Relaxed surfaces of W2Si (I4/mcm)

Miller indices refer to the conventional cell with roughly a = 6.0 Å, c = 4.9 Å. A slab's termination, or an adsorbate's site, needn't be the most stable one. Unless it was free, the lattice is the bulk crystal's, which may come from another functional.

A (211) slab (10 Si and 20 W atoms), relaxed in r2SCAN+rVV10:
30
Lattice="4.8541 0 0 -1.1688 7.595 0 0 0 25.2313" pbc="T T F"
Si 1.91 5.047 7.263
W 0.685 0.813 7.816
W -0.566 5.641 7.973
W 2.933 2.767 8.093
Si 0.503 3.322 8.162
W 1.799 7.328 8.379
Si 4.247 1.482 9.744
W 1.856 4.852 9.899
W -0.583 6.828 10.22
W 1.792 1.885 10.332
W 4.235 3.827 10.625
Si 1.845 7.267 10.867
Si 0.616 5.521 12.05
W 4.276 1.404 12.242
W 1.822 3.353 12.584
W 3.032 5.915 12.648
W 1.747 0.269 12.989
Si 4.238 3.747 13.182
Si 3.009 2.002 14.364
W 0.619 5.442 14.607
W 3.062 7.384 14.899
W 0.583 2.441 15.011
W 2.998 4.417 15.332
Si 1.776 0.192 15.488
W 3.055 1.941 16.853
Si -0.503 5.947 17.069
W 1.921 6.502 17.138
W 0.566 3.628 17.258
W 0.484 0.861 17.415
Si 2.944 4.221 17.968

A (101) slab (8 Si and 16 W atoms), relaxed in r2SCAN+rVV10:
24
Lattice="4.8541 0 0 -1.2284 4.6961 0 0 0 28.6208" pbc="T T F"
Si 0.736 3.279 7.409
W 3.19 2.849 7.634
W 0.55 0.675 8.153
W 3.091 0.16 9.241
Si 1.78 2.324 9.586
W -0.597 2.995 9.923
W 0.636 0.697 11.146
Si 3.067 1.39 11.484
W 1.816 3.568 11.806
W -0.493 2.947 13.032
Si 4.298 0.425 13.367
W 1.875 1.106 13.708
W 1.87 3.498 14.913
Si -0.553 4.179 15.254
W 4.238 1.657 15.589
W 1.929 1.036 16.814
Si 0.678 3.214 17.137
W 3.109 3.907 17.475
W 4.342 1.609 18.698
Si 1.965 2.28 19.035
W 0.654 4.444 19.38
W 3.195 3.929 20.468
W 0.555 1.755 20.986
Si 3.009 1.325 21.212

A (112) slab (10 Si and 20 W atoms), relaxed in r2SCAN+rVV10:
30
Lattice="4.8541 0 0 0 8.3903 0 0 0 24.5268" pbc="T T F"
W 0.544 2.098 7.719
Si 1.929 4.23 7.735
Si 1.929 8.355 7.735
W 4.371 4.837 8.216
W 4.371 7.749 8.216
W 3.054 2.098 8.794
W 1.699 6.293 9.28
W 0.622 0.749 10.131
W 0.622 3.446 10.131
Si 2.987 4.251 10.14
Si 2.987 8.335 10.14
W 4.33 6.293 10.805
W 3.06 2.098 11.539
Si 4.3 4.202 12.263
W 1.872 4.966 12.263
W 1.872 7.619 12.263
Si 4.3 8.384 12.263
W 0.685 2.098 12.988
W 4.269 6.293 13.722
W 3.123 0.749 14.396
W 3.123 3.446 14.396
Si 0.758 4.251 14.386
Si 0.758 8.335 14.386
W 2.046 6.293 15.247
W 0.691 2.098 15.733
W 4.228 4.837 16.311
W 4.228 7.749 16.311
W 3.201 2.098 16.808
Si 1.816 4.23 16.792
Si 1.816 8.355 16.792

A (332) slab (18 Si and 36 W atoms), relaxed in r2SCAN+rVV10:
54
Lattice="8.3903 0 0 0 8.4419 0 0 0 24.5547" pbc="T T F"
Si 4.262 3.289 7.292
Si 8.324 3.289 7.292
W 6.293 1.708 7.643
W 6.293 4.804 7.561
W 5.069 7.345 7.623
W 7.516 7.345 7.623
Si 0.221 1.093 8.281
Si 3.974 1.093 8.281
W 2.098 2.722 8.649
W 0.737 5.249 8.704
W 3.458 5.249 8.704
W 2.098 7.903 8.698
W 4.95 3.067 9.842
W 7.635 3.067 9.842
W 6.293 5.865 9.831
W 6.293 0.387 9.883
Si 4.22 7.386 9.892
Si 8.365 7.386 9.892
W 0.749 1.052 11.008
W 3.447 1.052 11.008
W 2.098 3.797 11.019
Si 4.198 5.223 11.092
Si 8.387 5.223 11.092
W 2.098 6.652 11.114
W 6.293 1.711 12.222
Si 0.005 3.11 12.277
Si 4.19 3.11 12.277
W 6.293 4.509 12.332
W 4.941 7.331 12.277
W 7.645 7.331 12.277
W 2.098 8.01 13.441
Si 4.198 0.997 13.463
Si 8.387 0.997 13.463
W 2.098 2.423 13.536
W 0.749 5.168 13.547
W 3.447 5.168 13.547
W 6.293 0.355 14.723
W 4.95 3.153 14.713
W 7.635 3.153 14.713
W 6.293 5.833 14.672
Si 4.22 7.276 14.663
Si 8.365 7.276 14.663
W 0.737 0.971 15.851
W 3.458 0.971 15.851
W 2.098 3.498 15.906
W 2.098 6.759 15.857
Si 0.221 5.127 16.274
Si 3.974 5.127 16.274
W 6.293 4.512 16.912
W 5.069 7.317 16.932
W 7.516 7.317 16.932
W 6.293 1.416 16.994
Si 4.262 2.931 17.263
Si 8.324 2.931 17.263

A (111) slab (14 Si and 28 W atoms), relaxed in r2SCAN+rVV10 with the first 15 atoms held:
42
Lattice="7.6844 0 0 3.1039 7.0297 0 0 0 25.301" pbc="T T F"
Si 3.805 2.479 10.771
Si 9.199 5.994 10.771
W 9.153 3.46 10.989
W 7.601 0.853 11.566
W 6.141 3.093 11.566
W 4.589 0.487 12.143
Si 2.253 1.468 12.362
Si 7.647 4.983 12.362
W 5.31 5.964 12.581
W 3.758 3.357 13.158
W 9.983 5.597 13.158
W 8.431 2.99 13.735
Si 0.701 0.457 13.953
Si 6.095 3.971 13.953
W 6.049 1.438 14.172
Si 1.513 1.041 7.39
Si 6.957 4.479 7.39
W 6.802 6.936 7.792
W 4.521 5.45 8.036
W 2.989 2.83 8.499
W 9.191 5.106 8.499
Si 7.526 0.12 8.897
W 7.869 2.624 8.894
Si 5.44 3.321 8.897
W 5.297 0.948 9.49
W 2.203 0.55 9.977
W 6.788 5.308 9.977
W 3.881 5.032 10.523
W 3.017 1.047 14.767
W 7.571 5.851 14.767
W 4.562 5.476 15.261
Si 4.462 2.93 15.505
Si 9.877 6.413 15.505
W 2.147 3.903 15.962
W 0.623 1.32 16.301
W 6.853 3.552 16.301
W 5.417 1.026 16.784
W 5.907 6.353 17.191
Si 2.999 1.842 17.348
Si 8.29 5.514 17.348
W 4.505 3.957 17.688
W 3.149 6.038 17.688

A (312) slab (14 Si and 28 W atoms), relaxed in r2SCAN+rVV10:
42
Lattice="4.8541 0 0 0.0596 11.9021 0 0 0 25.1541" pbc="T T F"
Si 3.045 9.543 7.153
W 0.557 10.175 8.098
W 3.159 11.855 8.06
W 4.198 7.555 8.502
Si 1.779 8.038 8.512
Si 4.263 2.257 8.638
W 1.846 5.541 8.643
W 1.79 2.924 9.31
W 4.215 4.726 9.393
W 0.585 0.21 9.77
W 3.075 10.057 9.852
Si 3.005 0.815 10.313
Si 0.641 6.697 10.409
W 0.615 9.175 10.777
W 3.038 7.235 10.883
W 4.297 2.683 11.316
W 1.831 4.585 11.274
Si 1.873 11.129 11.836
Si 4.234 5.186 11.855
W 1.736 1.72 12.297
W 4.302 11.637 12.296
W 0.661 7.115 12.857
W 3.009 9.1 12.858
Si 3.017 3.65 13.299
Si 0.584 9.608 13.318
W 2.955 6.153 13.838
W 0.566 4.251 13.88
W 4.214 1.6 14.272
W 1.842 11.563 14.377
Si 1.756 2.139 14.745
Si 4.246 8.02 14.841
W 4.236 10.68 15.302
W 1.812 8.626 15.384
W 3.037 4.11 15.762
W 0.607 5.912 15.844
W 0.551 3.295 16.511
Si 2.988 6.579 16.516
Si 0.619 0.798 16.642
W 3.053 1.281 16.652
W 4.152 8.883 17.094
W 1.9 10.563 17.056
Si 4.266 11.195 18.002
